Relaxed structures from a DFT study of an O vacancy near the interface of amorphous HfO2 on amorphous InGaZn4O7

They can include metastable forms and reference structures, such as a clean host or a free molecule. Learned potentials proposed many of the starting structures, and made any amorphous part.

A reaction's end (Ga11HHf40In11O156Zn44, charge +1), relaxed in r2SCAN:
263
Lattice="11 0 0 0 11 0 0 0 26.5684" pbc="T T T"
O 4.378 8.555 0.097
O 10.934 7.082 0.509
O 2.953 6.4 0.62
O 9.706 9.459 0.84
In 1.495 2.465 0.88
O 6.736 8.932 0.945
Zn 7.338 7.083 1.128
Zn 0.126 10.762 1.068
O 1.893 9.946 1.243
O 6.167 5.531 1.298
Zn 2.872 8.323 1.448
Zn 5.882 1.762 1.492
O 1.239 4.434 1.458
O 5.165 10.945 1.527
In 7.98 10.458 1.614
O 10.852 1.532 2.009
Zn 4.414 5.953 1.985
Zn 3.306 -0.001 2.148
Zn 10.16 7.871 2.175
O 7.787 1.41 2.275
O 2.62 1.795 2.497
O 5.343 3.251 2.55
O 8.883 4.093 2.639
Zn 5.527 9.086 2.585
Zn 6.905 4.33 2.694
Ga 9.284 2.33 2.767
O 8.414 7.224 2.77
O 4.199 7.752 2.846
Zn 1.431 5.128 3.222
O 3.416 5.372 3.591
O 0.093 6.49 3.615
O 7.036 9.926 3.593
Zn 0.96 1.795 3.743
In 3.717 3.178 3.776
O 10.253 9.147 3.881
O 3.974 10.508 3.989
In 9.035 5.669 4.108
Zn 5.764 0.208 4.396
O 1.685 3.49 4.427
O 9.94 1.839 4.498
O 2.169 8.321 4.534
Zn 8.213 8.673 4.491
O 7.085 4.831 4.604
Ga 3.569 6.979 4.622
Zn 10.133 10.902 4.723
Ga 0.386 7.925 4.759
O 5.021 2.018 5.034
O 1.252 0.252 5.107
Ga 2.724 9.982 5.177
Zn 6.377 3.315 5.485
O 8.277 7.151 5.662
O 5.054 7.345 5.65
O 10.062 4.917 5.841
Zn 1.053 4.64 5.926
Zn 9.56 3.026 6.106
Zn 6.521 6.099 6.067
O 8.888 10.318 6.097
O 2.397 6.062 6.229
O 5.988 10.8 6.386
O 0.099 7.903 6.577
Ga 1.169 1.296 6.671
O 7.771 2.353 6.728
Zn 5.359 8.931 6.699
Zn 4.671 1.278 6.79
Ga 7.682 0.438 6.923
O 0.449 2.948 6.947
O 5.367 4.467 6.882
O 3.262 9.416 6.894
In 9.487 6.511 7.305
O 2.846 1.066 7.414
Zn 10.191 9.518 7.375
Zn 3.705 5.239 7.457
Zn 1.989 7.629 7.553
O 0.088 0.25 7.756
O 7.686 5.437 7.943
O 6.354 8.285 8.305
In 6.624 3.569 8.395
O 5.218 1.973 8.546
Ga 2.663 10.409 8.483
O 7.696 0.202 8.749
Zn 0.648 3.841 8.733
O 10.742 5.56 8.738
O 3.5 6.851 8.829
O 9.422 8.364 8.797
O 2.614 4.104 8.877
O 1.48 9.028 8.919
Zn 3.313 2.317 9.215
Zn 4.635 8.329 9.362
Ga 0.24 0.898 9.482
In 6.717 6.41 9.501
Zn 5.804 0.468 9.597
O 4.22 10.218 9.605
In 7.716 9.287 9.799
O 2.045 0.737 9.856
O 10.69 2.573 9.891
O 5.373 4.853 10.075
In 10.918 8.925 10.34
Zn 8.335 1.298 10.411
O 7.371 3.016 10.43
In 3.32 5.457 10.426
Ga 10.274 5.89 10.45
O 10.083 10.913 10.491
O 8.413 6.129 10.836
O 6.101 7.975 10.813
O 3.987 2.111 11.114
O 0.491 7.077 11.2
O 6.962 10.971 11.155
Zn 5.55 3.297 11.355
In 3.372 0.002 11.514
Zn 8.381 4.259 11.517
O 8.946 8.854 11.575
Zn 10.726 2.61 11.843
O 10.366 4.537 11.753
O 1.603 9.817 11.96
O 2.254 4.617 12.088
O 3.722 6.865 12.14
Zn 2.121 7.972 12.107
Zn 9.264 10.612 12.313
Ga 5.179 7.971 12.423
O 9.101 1.574 12.528
Zn 2.665 2.687 12.455
Zn 8.233 7.317 12.472
O 4.694 9.728 12.622
Zn 0.647 5.579 12.916
Zn 6.326 10.839 12.98
O 0.924 1.796 13.184
O 5.043 3.998 13.186
O 3.726 0.941 13.546
O 8.058 4.237 13.462
O 6.447 7.067 13.473
Zn 3.41 5.174 13.637
Zn 1.025 10.822 13.559
O 6.495 1.687 13.818
O 9.502 6.675 13.848
O 1.408 7.32 13.802
Ga 8.173 2.408 13.885
Zn 6.351 5.128 13.919
O 10.147 10.023 14.033
Zn 10.702 8.117 14.277
O 7.046 9.567 14.346
O 2.858 3.217 14.43
O 0.178 4.574 14.617
Hf 4.744 2.354 14.693
Zn 4.006 10.346 14.671
O 4.39 8.393 14.941
Hf 0.983 2.81 15.047
Hf 9.264 5.157 15.103
O 2.004 10.056 15.09
O 9.243 2.908 15.368
Hf 8.678 10.049 15.443
O 3.055 5.886 15.477
Hf 2.505 7.821 15.481
Hf 6.436 7.838 15.499
O 7.251 5.702 15.616
O 4.848 0.853 16.105
O 5.061 3.894 16.08
O 8.434 8.169 16.106
O 7.762 0.668 16.227
O 0.329 1.304 16.245
O 0.504 8.126 16.183
O 1.908 3.389 16.804
O 9.702 5.847 16.973
O 5.372 6.74 16.985
O 6.02 9.251 16.987
O 9.979 10.086 16.982
Hf 1.101 10.333 16.961
Hf 3.386 4.732 17.14
Hf 9.026 1.942 17.236
H 10.769 4.306 17.304
O 2.804 8.841 17.276
Hf 6.531 4.968 17.442
Hf 5.989 0.226 17.591
Hf 10.077 7.853 17.571
O 7.782 3.434 17.688
O 10.51 3.62 17.946
O 2.142 0.602 18.072
Hf 4.495 8.149 18.142
O 2.942 6.298 18.348
Hf 1.139 2.216 18.434
O 4.936 4.415 18.545
O 10.331 1.173 18.602
O 7.761 0.703 18.746
O 0.361 9.27 18.746
O 7.656 6.052 18.793
O 8.705 8.689 18.894
O 4.817 10.083 18.867
O 0.077 6.606 19.066
O 5.334 1.633 19.234
O 2.402 3.819 19.178
Hf 9.448 5.107 19.217
Hf 9.435 10.579 19.581
O 5.574 7.561 19.8
Hf 1.794 5.665 20.048
Hf 4.272 3.323 20.12
O 8.725 3.49 20.229
Hf 7.641 7.702 20.3
Hf 4.445 0.038 20.545
O 0.83 2.037 20.505
Hf 7.255 1.977 20.539
Hf 1.187 8.925 20.513
O 2.487 10.425 20.58
O 10.932 4.65 20.683
O 2.689 7.553 20.666
O 8.946 6.349 20.94
O 9.024 1.065 20.957
O 5.991 3.55 21.089
O 10.929 10.434 21.064
O 3.484 1.732 21.204
O 3.531 4.999 21.193
O 8.411 9.51 21.231
O 6.256 0.447 21.407
Hf 10.186 2.699 21.487
Hf 4.669 7.39 21.667
Hf 1.688 0.8 21.916
O 4.71 9.48 21.857
O 10.966 7.991 22.001
O 6.702 8.006 22.155
O 1.363 5.887 22.295
Hf 10.191 5.875 22.494
O 7.685 2.496 22.644
O 5.741 5.902 22.567
Hf 9.891 9.901 22.836
Hf 6.576 10.008 22.801
O 10.883 1.164 22.927
O 1.695 3.14 22.915
Hf 6.499 4.109 23.048
O 1.673 9.688 22.96
O 10.244 3.907 23.118
Hf 2.879 4.616 23.129
O 3.563 7.276 23.351
Hf 1.528 7.681 23.446
O 8.252 5.475 23.458
O 8.28 10.897 23.542
O 4.585 3.475 23.623
O 2.409 0.935 23.836
O 8.815 8.295 23.756
Hf 7.109 7.083 24.107
O 5.72 0.553 24.199
O 10.908 6.713 24.413
Hf 0.51 2.416 24.535
O 6.037 8.862 24.515
Hf 7.712 1.478 24.687
O 10.799 9.663 24.702
O 2.41 5.646 24.809
Hf 4.072 1.863 24.885
Zn 9.133 4.117 24.884
O 7.2 3.558 24.993
O 9.526 2.06 25.072
Hf 1.868 10.378 25.078
O 5.595 6.037 25.184
O 2.124 8.347 25.27
Hf 3.901 7.092 25.46
O 2.397 2.898 25.593
Hf 9.841 8.106 25.636
O 10.966 4.103 25.665
O 3.686 0.017 25.797
O 8.166 7.029 25.899
O 0.802 0.866 26.032
Hf 5.551 10.136 26.125
O 7.308 0.304 26.292
Zn 5.931 4.365 26.31
O 5.171 2.545 26.369
Hf 1.085 5.606 26.413

A reaction's end (Ga11HHf40In11O156Zn44, charge +1), relaxed in r2SCAN:
263
Lattice="11 0 0 0 11 0 0 0 26.5684" pbc="T T T"
O 4.378 8.58 0.07
O 10.938 7.101 0.528
O 2.962 6.409 0.603
In 1.49 2.5 0.883
O 6.734 8.948 0.942
O 9.699 9.474 0.87
Zn 7.332 7.102 1.145
Zn 0.103 10.794 1.075
O 1.891 9.975 1.168
O 6.167 5.55 1.318
Zn 2.872 8.347 1.416
Zn 5.886 1.778 1.498
O 1.236 4.466 1.457
O 5.172 10.96 1.524
In 7.97 10.47 1.636
O 10.848 1.557 2.018
Zn 4.407 5.973 1.977
Zn 3.307 0.024 2.114
Zn 10.157 7.888 2.189
O 7.782 1.423 2.303
O 2.62 1.812 2.488
O 5.352 3.263 2.564
O 8.886 4.112 2.644
Zn 5.514 9.109 2.578
Zn 6.909 4.348 2.703
Ga 9.28 2.349 2.778
O 8.411 7.245 2.783
O 4.182 7.777 2.827
Zn 1.433 5.153 3.219
O 3.417 5.391 3.584
O 0.092 6.51 3.619
O 7.025 9.936 3.6
Zn 0.96 1.816 3.738
In 3.716 3.196 3.772
O 10.255 9.169 3.886
O 3.97 10.528 3.962
In 9.035 5.688 4.113
Zn 5.757 0.231 4.39
O 1.686 3.51 4.418
O 9.941 1.859 4.507
O 2.168 8.344 4.522
Zn 8.209 8.694 4.499
O 7.09 4.85 4.61
Ga 3.567 7.001 4.609
Zn 10.133 10.924 4.726
Ga 0.388 7.946 4.758
O 5.015 2.036 5.035
O 1.26 0.275 5.093
Ga 2.728 10.005 5.159
Zn 6.375 3.331 5.48
O 5.055 7.368 5.633
O 8.276 7.171 5.666
O 10.063 4.939 5.844
Zn 1.053 4.663 5.914
Zn 9.561 3.049 6.108
Zn 6.52 6.121 6.065
O 8.885 10.334 6.096
O 2.4 6.082 6.212
O 5.988 10.821 6.38
O 0.109 7.921 6.573
Ga 1.181 1.321 6.653
O 7.771 2.376 6.724
Zn 5.36 8.95 6.689
Zn 4.68 1.299 6.794
Ga 7.682 0.461 6.917
O 0.456 2.969 6.931
O 5.373 4.485 6.875
O 3.264 9.441 6.876
In 9.488 6.537 7.305
O 2.852 1.09 7.407
Zn 3.711 5.257 7.433
Zn 10.202 9.538 7.367
Zn 1.998 7.655 7.534
O 0.098 0.271 7.73
O 7.689 5.458 7.949
O 6.356 8.305 8.294
In 6.631 3.592 8.394
Ga 2.663 10.431 8.465
O 5.224 1.994 8.553
O 7.694 0.236 8.743
Zn 0.646 3.863 8.712
O 10.728 5.571 8.74
O 3.501 6.878 8.796
O 9.43 8.367 8.773
O 2.614 4.108 8.859
O 1.485 9.051 8.903
Zn 3.319 2.326 9.212
Zn 4.64 8.35 9.355
Ga 0.232 0.925 9.456
In 6.723 6.416 9.511
Zn 5.783 0.482 9.611
O 4.204 10.234 9.599
O 2.036 0.763 9.845
In 7.721 9.309 9.759
O 10.67 2.6 9.854
O 5.354 4.862 10.039
In 10.934 8.934 10.328
Zn 8.316 1.335 10.394
In 3.303 5.485 10.382
Ga 10.252 5.909 10.446
O 10.091 10.908 10.44
O 7.386 3.075 10.461
O 6.099 7.977 10.799
O 8.402 6.125 10.874
O 4.027 2.062 11.126
O 6.953 10.977 11.139
O 0.502 7.084 11.171
Zn 5.56 3.319 11.327
O 8.938 8.865 11.514
In 3.311 10.996 11.51
Zn 8.378 4.286 11.624
Zn 10.755 2.642 11.8
O 10.365 4.569 11.78
O 2.246 4.626 12.048
O 1.58 9.819 12.013
O 3.722 6.838 12.108
Zn 2.131 7.987 12.143
Zn 9.296 10.623 12.255
O 9.1 1.606 12.415
Zn 2.679 2.721 12.355
Ga 5.192 7.909 12.415
Zn 8.226 7.383 12.469
O 4.665 9.673 12.548
Zn 0.65 5.601 12.86
Zn 6.308 10.765 12.944
O 1.007 1.826 13.034
O 5.123 3.975 13.15
O 6.482 7.024 13.451
O 8.141 4.196 13.646
Zn 3.486 5.176 13.558
O 3.738 0.841 13.678
Zn 0.99 10.898 13.694
O 6.493 1.583 13.838
Ga 8.125 2.334 13.78
O 9.594 6.823 13.828
O 1.443 7.182 13.785
O 10.112 10.038 13.95
Zn 6.359 5.082 14
O 2.964 3.23 14.327
Zn 10.873 8.243 14.285
O 7.046 9.534 14.314
Zn 3.887 10.098 14.449
Hf 4.782 2.302 14.729
O 10.826 4.205 14.736
O 4.382 8.246 14.853
Hf 1.183 2.731 15.002
O 1.969 9.734 15.01
Hf 9.258 5.454 15.146
H 9.821 3.012 15.152
O 9.178 2.284 15.366
O 3.053 5.745 15.419
Hf 8.683 10.024 15.436
Hf 6.384 7.854 15.492
O 7.246 5.764 15.634
Hf 2.485 7.661 15.56
O 0.765 0.978 15.744
O 5.091 3.953 16.035
O 8.389 8.164 16.126
O 0.538 7.733 16.182
O 4.896 1.067 16.305
O 7.743 0.475 16.433
O 10.217 9.855 16.701
O 1.958 3.29 16.794
O 5.33 6.754 16.994
O 5.895 9.251 16.962
Hf 1.237 10.331 16.965
Hf 3.394 4.675 17.119
O 9.648 5.881 17.05
O 2.824 8.865 17.273
Hf 8.906 1.94 17.463
Hf 6.499 5.032 17.474
O 7.707 3.484 17.647
Hf 10.114 7.877 17.58
Hf 5.986 0.222 17.651
O 10.376 3.399 17.976
O 2.11 0.69 18.087
Hf 4.486 8.156 18.185
O 2.908 6.292 18.251
O 10.398 0.892 18.393
Hf 1.066 2.291 18.501
O 4.921 4.393 18.549
O 7.681 6.043 18.81
O 0.375 9.268 18.755
O 7.753 0.79 18.865
O 8.698 8.765 18.899
O 4.838 10.062 18.953
Hf 9.531 5.021 19.084
O 0.102 6.615 19.079
O 2.39 3.83 19.186
O 5.334 1.635 19.33
Hf 9.445 10.584 19.685
O 5.597 7.52 19.805
Hf 1.791 5.683 20.01
Hf 4.256 3.316 20.139
O 8.696 3.491 20.229
Hf 7.676 7.672 20.283
O 0.778 2.001 20.509
Hf 1.2 8.925 20.515
Hf 4.456 0.046 20.611
Hf 7.233 2.014 20.632
O 10.96 4.611 20.621
O 2.728 7.568 20.593
O 2.495 10.424 20.625
O 8.987 6.351 20.926
O 9.054 1.099 20.983
O 5.958 3.58 21.135
O 10.947 10.437 21.099
O 3.46 1.743 21.246
O 3.519 5.009 21.194
O 8.415 9.52 21.295
O 6.271 0.448 21.473
Hf 10.177 2.747 21.505
Hf 4.685 7.396 21.671
O 4.75 9.468 21.887
Hf 1.677 0.802 21.956
O 10.971 8.017 22.022
O 6.733 7.966 22.142
O 1.347 5.914 22.271
Hf 10.183 5.911 22.482
O 5.703 5.914 22.62
O 7.681 2.526 22.679
Hf 6.66 9.963 22.787
O 1.664 3.139 22.898
Hf 9.932 9.928 22.897
O 10.871 1.173 22.956
O 1.638 9.714 23.013
O 10.238 3.955 23.12
Hf 6.474 4.136 23.086
Hf 2.849 4.619 23.113
O 3.55 7.325 23.345
O 8.241 5.497 23.463
Hf 1.519 7.692 23.472
O 4.558 3.495 23.639
O 8.304 10.927 23.568
O 8.806 8.335 23.792
O 2.394 0.95 23.876
Hf 7.113 7.09 24.136
O 5.726 0.585 24.246
O 10.892 6.738 24.428
O 6.061 8.879 24.509
Hf 0.503 2.431 24.551
Hf 7.705 1.496 24.708
O 2.39 5.68 24.78
O 10.79 9.695 24.77
Hf 4.071 1.882 24.9
Zn 9.127 4.146 24.89
O 7.19 3.58 25.019
O 9.521 2.098 25.087
Hf 1.87 10.392 25.146
O 5.598 6.054 25.211
O 2.104 8.35 25.299
Hf 3.902 7.108 25.447
O 2.387 2.936 25.593
O 10.962 4.131 25.668
Hf 9.834 8.121 25.667
O 3.691 0.045 25.825
O 8.17 7.023 25.922
O 0.792 0.902 26.055
Hf 5.564 10.164 26.111
O 7.32 0.327 26.319
Zn 5.924 4.382 26.338
O 5.15 2.575 26.395
Hf 1.083 5.632 26.404

A reaction's end (Ga11HHf40In11O156Zn44, charge +1), relaxed in r2SCAN:
263
Lattice="11 0 0 0 11 0 0 0 26.5684" pbc="T T T"
O 4.408 8.562 0.11
O 10.969 7.088 0.511
O 2.986 6.408 0.616
O 9.736 9.463 0.831
In 1.521 2.464 0.876
O 6.764 8.939 0.948
Zn 7.359 7.085 1.126
Zn 0.167 10.761 1.051
O 6.192 5.528 1.285
O 1.916 9.942 1.299
Zn 5.899 1.771 1.496
O 1.279 4.436 1.458
Zn 2.899 8.326 1.461
O 5.185 10.954 1.524
In 8.012 10.461 1.615
O 10.875 1.536 1.997
Zn 4.442 5.949 1.986
Zn 3.33 0.003 2.166
Zn 10.185 7.877 2.175
O 7.81 1.417 2.26
O 2.642 1.8 2.499
O 5.357 3.26 2.55
O 8.902 4.098 2.635
Zn 5.554 9.088 2.588
Zn 6.925 4.333 2.689
Ga 9.307 2.336 2.756
O 8.436 7.23 2.765
O 4.232 7.749 2.851
Zn 1.448 5.13 3.224
O 3.434 5.375 3.589
O 0.111 6.494 3.614
O 7.058 9.937 3.593
Zn 0.978 1.797 3.737
In 3.733 3.184 3.78
O 10.267 9.15 3.883
O 3.999 10.506 4
In 9.049 5.675 4.105
Zn 5.784 0.215 4.402
O 1.698 3.493 4.428
O 9.956 1.844 4.489
O 2.187 8.324 4.529
Zn 8.232 8.682 4.491
O 7.098 4.838 4.601
Ga 3.585 6.981 4.621
Zn 10.147 10.908 4.72
Ga 0.404 7.928 4.758
O 5.036 2.023 5.035
O 1.266 0.256 5.103
Ga 2.736 9.985 5.177
Zn 6.392 3.322 5.484
O 8.29 7.157 5.657
O 5.065 7.347 5.656
O 10.071 4.921 5.839
Zn 1.062 4.642 5.925
Zn 9.569 3.029 6.1
Zn 6.534 6.103 6.068
O 8.898 10.327 6.095
O 2.405 6.065 6.222
O 5.996 10.808 6.391
O 0.113 7.909 6.575
Ga 1.18 1.301 6.666
O 7.78 2.359 6.728
Zn 5.366 8.939 6.692
Zn 4.679 1.289 6.794
Ga 7.691 0.445 6.925
O 0.455 2.95 6.946
O 5.371 4.465 6.88
O 3.261 9.418 6.898
In 9.494 6.517 7.301
O 2.854 1.07 7.412
Zn 10.199 9.521 7.37
Zn 3.71 5.241 7.452
Zn 1.998 7.636 7.551
O 0.104 0.248 7.75
O 7.686 5.445 7.936
O 6.359 8.293 8.296
In 6.625 3.574 8.398
Ga 2.659 10.416 8.484
O 5.213 1.981 8.558
Zn 0.647 3.847 8.733
O 10.746 5.569 8.736
O 7.696 0.212 8.751
O 3.506 6.857 8.816
O 9.425 8.366 8.788
O 2.613 4.111 8.875
O 1.488 9.027 8.933
Zn 3.309 2.325 9.224
Zn 4.634 8.341 9.347
Ga 0.235 0.904 9.476
In 6.711 6.417 9.492
Zn 5.799 0.468 9.596
O 4.214 10.226 9.608
In 7.716 9.294 9.79
O 2.041 0.747 9.851
O 10.686 2.578 9.886
O 5.367 4.863 10.074
In 10.912 8.928 10.339
Zn 8.318 1.312 10.419
O 7.357 3.03 10.437
In 3.315 5.472 10.418
Ga 10.259 5.897 10.442
O 10.079 10.913 10.477
O 8.4 6.138 10.831
O 6.101 7.99 10.796
O 3.96 2.126 11.14
O 0.476 7.081 11.214
O 6.951 10.978 11.155
Zn 5.533 3.308 11.358
In 3.357 0.017 11.519
Zn 8.366 4.272 11.528
O 8.935 8.854 11.561
O 10.351 4.544 11.74
Zn 10.709 2.619 11.838
O 1.592 9.853 11.983
O 2.246 4.643 12.081
O 3.712 6.891 12.111
Zn 2.127 8.014 12.104
Zn 9.264 10.616 12.294
Ga 5.173 7.988 12.394
O 9.084 1.577 12.514
Zn 2.62 2.713 12.464
Zn 8.229 7.32 12.474
O 4.679 9.739 12.622
Zn 0.639 5.621 12.881
Zn 6.304 10.863 12.979
O 0.895 1.831 13.203
O 5.014 4.015 13.188
O 8.047 4.247 13.472
O 6.418 7.071 13.459
O 3.692 0.935 13.574
Zn 3.388 5.198 13.637
Zn 1.017 10.852 13.601
O 6.48 1.717 13.811
O 1.435 7.365 13.8
Ga 8.175 2.414 13.885
Zn 6.34 5.128 13.921
O 9.482 6.687 13.858
O 10.146 10.011 13.995
Zn 10.708 8.111 14.267
O 7.026 9.563 14.318
O 2.816 3.237 14.444
O 0.186 4.653 14.578
Hf 4.707 2.369 14.675
Zn 3.965 10.358 14.697
O 4.362 8.434 14.982
Hf 0.91 2.88 15.058
Hf 9.277 5.159 15.13
O 1.954 10.099 15.165
O 9.297 2.935 15.33
Hf 8.677 10.031 15.397
O 3.06 5.916 15.473
Hf 2.471 7.848 15.517
Hf 6.42 7.863 15.465
O 7.233 5.718 15.612
O 4.909 0.902 16.12
O 5.035 3.896 16.071
O 8.397 8.164 16.092
O 7.809 0.667 16.172
O 0.179 1.323 16.187
O 0.494 8.054 16.179
H 6.886 2.816 16.806
O 1.833 3.441 16.81
O 9.979 10.022 16.922
O 9.652 5.855 16.999
O 5.374 6.769 16.991
O 6.01 9.26 16.98
Hf 3.358 4.734 17.11
Hf 1.085 10.404 17.064
Hf 9.27 1.809 17.184
O 2.777 8.892 17.332
O 7.526 3.222 17.414
Hf 6.495 5.108 17.46
Hf 10.067 7.842 17.547
Hf 6.044 0.214 17.577
O 2.158 0.76 17.998
O 10.306 3.416 18.02
Hf 4.479 8.181 18.161
O 2.975 6.321 18.324
O 10.521 0.899 18.544
Hf 1.085 2.334 18.482
O 4.931 4.433 18.523
O 7.843 0.681 18.704
O 7.701 5.923 18.81
O 0.341 9.244 18.778
O 8.684 8.647 18.884
O 4.848 10.097 18.879
O 0.132 6.582 19.039
Hf 9.601 5.05 19.126
O 5.395 1.637 19.226
O 2.41 3.858 19.189
Hf 9.448 10.516 19.596
O 5.61 7.536 19.782
Hf 1.831 5.698 20.039
Hf 4.299 3.343 20.105
O 8.685 3.493 20.171
Hf 7.679 7.663 20.322
Hf 4.468 0.062 20.546
Hf 7.279 1.967 20.477
O 0.767 2.082 20.524
Hf 1.226 8.952 20.536
O 2.498 10.474 20.546
O 2.74 7.584 20.632
O 10.954 4.639 20.679
O 9.04 1.042 20.909
O 8.992 6.342 20.941
O 6.005 3.516 21.093
O 10.956 10.444 21.091
O 3.482 1.765 21.158
O 3.592 5.035 21.176
O 8.453 9.468 21.242
O 6.279 0.469 21.419
Hf 10.092 2.715 21.517
Hf 4.704 7.381 21.654
O 4.73 9.487 21.838
Hf 1.678 0.85 21.883
O 0 7.992 22.003
O 6.715 8.014 22.16
O 1.406 5.903 22.269
Hf 10.229 5.885 22.478
O 7.837 2.547 22.589
O 5.795 5.893 22.553
Hf 9.911 9.892 22.842
Hf 6.582 10.019 22.807
O 10.897 1.192 22.933
O 1.763 3.169 22.93
O 1.72 9.676 22.932
Hf 6.561 4.103 23.016
O 10.299 3.928 23.135
Hf 2.943 4.646 23.12
O 3.599 7.253 23.336
Hf 1.56 7.678 23.448
O 8.29 5.481 23.463
O 8.301 10.907 23.523
O 4.636 3.484 23.615
O 2.449 0.947 23.793
O 8.838 8.3 23.767
Hf 7.135 7.083 24.107
O 5.755 0.568 24.188
O 10.944 6.721 24.415
Hf 0.55 2.443 24.525
O 6.051 8.867 24.518
Hf 7.757 1.474 24.697
O 10.84 9.655 24.69
O 2.438 5.658 24.806
Hf 4.102 1.877 24.872
Zn 9.165 4.128 24.881
O 7.226 3.546 24.965
Hf 1.902 10.395 25.025
O 9.56 2.071 25.08
O 5.623 6.046 25.181
O 2.179 8.37 25.255
Hf 3.933 7.107 25.462
O 2.432 2.897 25.596
Hf 9.87 8.106 25.639
O 10.997 4.107 25.677
O 3.711 0.019 25.773
O 8.195 7.028 25.901
O 0.842 0.864 26.011
Hf 5.573 10.143 26.133
O 7.347 0.297 26.283
Zn 5.958 4.366 26.289
O 5.205 2.544 26.361
Hf 1.119 5.61 26.416
